Relaxed surfaces of BaCa2MgSi2O8 (P-3)

Miller indices refer to the conventional cell with roughly a = 5.4 Å, c = 6.8 Å. A slab's termination, or an adsorbate's site, needn't be the most stable one. Unless it was free, the lattice is the bulk crystal's, which may come from another functional.

A (0001) slab (4 Ba, 8 Ca, 4 Mg, 32 O and 8 Si atoms), relaxed in r2SCAN:
56
Lattice="5.4253 0 0 0 9.3969 0 0 0 29.5158" pbc="T T F"
Ba 2.633 4.625 7.919
O 2.527 2.135 7.984
O 0.038 5.68 7.96
Si 2.728 1.687 9.494
Si 5.378 6.124 9.497
O 3.857 0.597 9.994
O 3.819 5.961 10.061
O 0.437 7.599 10.053
O 1.38 1.151 10.279
O 3.149 3.084 10.298
O 0.93 5.073 10.333
Ca 2.702 8 10.342
Ca 0 2.978 10.48
Mg 0.007 9.343 11.152
Mg 2.693 4.72 11.39
Ca 2.693 1.568 12.414
Ca 0.025 6.262 12.445
O 4.108 8.282 12.436
O 5.082 1.692 12.528
O 1.572 8.794 12.502
O 1.451 3.559 12.627
O 4.346 4.19 12.592
O 2.383 6.333 12.592
Si 2.708 7.819 13.19
Si 5.422 3.141 13.261
Ba 5.391 0.012 14.71
O 2.741 1.588 14.659
O 5.386 6.229 14.727
Ba 2.747 4.686 14.806
O 2.752 7.867 14.789
O 5.397 3.11 14.857
Si 2.716 1.557 16.255
Si 0.005 6.276 16.326
O 3.792 0.508 16.924
O 1.261 1.139 16.889
O 0.33 7.763 16.924
O 3.056 3.006 16.987
O 1.141 5.301 17.014
Ca 0.02 3.13 17.102
O 4.03 5.814 17.08
Ca 2.687 7.833 17.071
Mg 0.02 9.375 18.126
Mg 2.706 4.752 18.363
Ca 2.713 1.721 19.036
O 4.989 1.614 19.218
O 1.332 3.548 19.237
Ca 0.01 6.095 19.174
O 1.782 9.022 19.183
O 4.281 4.102 19.522
O 2.276 6.497 19.463
O 4.319 8.134 19.455
Si 5.41 3.012 20.022
Si 2.76 7.971 20.019
O 0.186 2.564 21.532
Ba 0.08 0.073 21.597
O 2.675 8.415 21.556

A (01-11) slab (6 Ba, 12 Ca, 6 Mg, 48 O and 12 Si atoms), relaxed in r2SCAN:
84
Lattice="8.6993 0 0 3.3835 10.3096 0 0 0 27.4539" pbc="T T F"
O 4.064 3.813 7.889
O 5.958 9.538 8.041
Ca 3.372 1.594 8.205
Ba 1.852 5.051 8.185
Ca 5.171 7.386 8.235
O 3.093 7.407 8.799
O 1.654 2.439 9.12
O 5.804 5.404 9.284
Si 4.681 4.189 9.368
Si 6.35 9.448 9.622
O 8.591 4.267 9.688
O 4.201 0.2 9.846
O 6.835 7.887 9.906
O 10.23 9.421 9.852
Mg 6.138 0.93 10.027
O 5.285 2.796 9.993
Mg 7.658 5.994 9.968
O 9.514 6.828 9.979
Si 10.766 7.909 9.952
Si 9.158 2.799 10.14
O 7.943 1.738 10.292
O 3.445 4.749 10.308
O 5.131 9.749 10.625
O 2.633 7.839 11.511
Ca 8.533 8.736 11.62
O 9.684 3.021 11.698
Ca 10.325 5.317 11.715
Ca 11.952 10.227 11.663
Ca 6.83 3.35 11.792
Ba 5.049 6.8 11.816
Ba 3.409 1.759 11.936
O 7.486 5.647 11.912
O 5.931 0.71 11.997
O 5.047 3.979 13.044
O 6.805 9.233 12.985
O 9.163 7.113 13.271
Si 7.998 5.971 13.438
O 1.393 0.69 13.526
O 3.094 5.775 13.492
Si 6.335 0.816 13.579
O 7.495 1.98 13.63
Mg 11.101 7.739 13.702
Mg 9.441 2.65 13.752
O 4.347 8.409 13.824
Si 5.507 9.573 13.875
O 10.449 9.699 13.928
Si 3.845 4.418 14.016
O 8.748 4.613 13.962
O 2.679 3.275 14.183
O 6.795 6.41 14.41
O 5.038 1.155 14.469
O 4.356 4.742 15.542
Ba 8.434 8.63 15.518
O 5.911 9.679 15.457
Ba 6.793 3.589 15.638
Ca 10.217 5.072 15.739
Ca 5.012 7.039 15.662
Ca 8.589 0.162 15.791
Ca 3.309 1.653 15.834
O 10.857 7.367 15.756
O 9.209 2.55 15.943
O 6.711 0.639 16.829
O 8.397 5.64 17.146
O 3.899 8.651 17.161
Si 2.684 7.59 17.314
Mg 5.704 9.459 17.426
Si 1.076 2.479 17.502
O 5.007 2.502 17.548
O 2.328 3.561 17.475
Mg 4.184 4.395 17.486
O 6.558 7.593 17.461
O 1.612 0.967 17.602
O 7.641 10.188 17.608
Si 5.492 0.94 17.832
O 3.252 6.122 17.766
Si 7.161 6.2 18.086
O 6.038 4.984 18.17
O 10.188 7.949 18.334
O 8.749 2.982 18.655
Ca 6.671 3.002 19.219
Ca 8.47 8.795 19.249
Ba 9.991 5.338 19.269
O 5.884 0.85 19.413
O 7.778 6.576 19.565

A (11-20) slab (4 Ba, 8 Ca, 4 Mg, 32 O and 8 Si atoms), relaxed in r2SCAN:
56
Lattice="6.8002 0 0 0 9.3969 0 0 0 26.8095" pbc="T T F"
O 2.227 8.288 8.017
O 4.374 0.642 8.284
Ca 2.122 0.967 8.888
O 4.612 3.181 9.027
O 6.694 7.261 9.138
Ca 4.485 8.001 9.077
O 6.774 1.645 9.227
Si 1.491 7.54 9.221
Si 5.153 1.641 9.271
Ba 6.796 4.526 9.521
O 2.294 6.102 9.512
Mg 3.397 4.52 9.63
O 2.153 3.394 10.539
O 1.961 8.504 10.534
O 4.612 1.14 10.786
O 4.633 5.197 10.951
O 4.593 7.738 11.585
Si 1.557 3.053 12.023
O 6.753 3.111 12.047
Si 5.244 6.294 12.014
Ca 2.307 6.366 11.986
Mg 3.38 9.368 12.02
Ca 4.49 3.054 12.079
O 0.047 6.249 12.064
Ba 6.767 9.395 12.103
O 2.181 1.591 12.418
O 2.253 4.122 13.068
O 4.537 5.885 13.437
O 2.263 8.21 13.372
O 4.547 0.576 13.741
O 4.619 3.107 14.392
Ca 2.31 1.644 14.73
Ba 0.033 4.7 14.707
O 6.753 7.847 14.746
O 0.048 1.587 14.762
Si 5.243 1.646 14.787
Mg 3.42 4.728 14.789
Ca 4.493 7.73 14.823
Si 1.556 7.802 14.796
O 2.207 6.357 15.225
O 2.167 8.898 15.858
O 2.189 3.559 16.024
O 4.647 1.304 16.271
O 4.839 5.591 16.276
Mg 3.403 0.179 17.18
Ba 0.004 0.172 17.288
O 4.507 7.994 17.297
Si 1.647 3.058 17.538
O 0.026 3.053 17.583
Si 5.31 6.555 17.588
Ca 2.315 6.094 17.732
O 0.106 6.835 17.672
O 2.188 1.518 17.783
Ca 4.679 3.731 17.922
O 2.426 4.057 18.526
O 4.573 5.807 18.793

A (01-12) slab (4 Ba, 8 Ca, 4 Mg, 32 O and 8 Si atoms), relaxed in r2SCAN:
56
Lattice="5.4253 0 0 0 11.5993 0 0 0 27.8296" pbc="T T F"
O 2.953 1.69 8.36
O 2.973 6.264 8.929
Ca 5.268 6.552 9.114
O 1.322 11.102 9.208
Si 2.632 0.465 9.318
O 3.935 11.12 9.705
Ba 2.761 3.76 9.784
Mg 5.42 9.767 9.786
O 1.296 8.116 9.981
Si 2.698 7.278 10.186
O 4.016 8.277 10.221
O 0.047 4.797 10.457
Ca 5.411 0.942 10.755
O 2.282 1.175 10.806
Ca 2.697 10.264 11.509
O 2.622 6.435 11.576
O 0.296 10.276 11.77
O 4.424 2.836 11.902
Si 0.062 4.083 11.928
O 1.538 3.482 12.288
Ba 0.05 7.704 12.538
Mg 2.714 1.807 12.623
O 3.982 0.196 12.948
O 5.073 5.035 13.195
Si 5.408 11.035 13.2
O 1.096 0.636 13.293
Ca 2.742 5.118 13.415
O 2.717 8.981 13.369
Ca 5.396 2.314 14.415
O 1.617 6.796 14.537
O 5.421 10.05 14.461
O 3.065 2.397 14.634
Si 2.73 7.997 14.63
O 4.156 7.236 14.882
Mg 5.424 5.625 15.207
Ba 2.663 11.327 15.292
O 1.174 3.951 15.541
Si 2.651 3.35 15.901
O 3.714 4.596 15.928
O 2.417 8.755 16.059
O 0.09 0.998 16.254
Ca 0.016 8.768 16.32
O 0.431 6.257 17.024
Ca 2.727 6.49 17.075
O 2.666 2.636 17.372
Si 0.014 0.154 17.644
O 4.122 10.755 17.609
O 1.417 10.915 17.849
Ba 5.377 3.672 18.045
Mg 2.718 9.264 18.044
O 4.203 7.912 18.125
Si 0.08 6.968 18.511
O 1.39 7.929 18.622
Ca 2.869 0.88 18.716
O 5.165 1.168 18.901
O 5.185 5.742 19.47
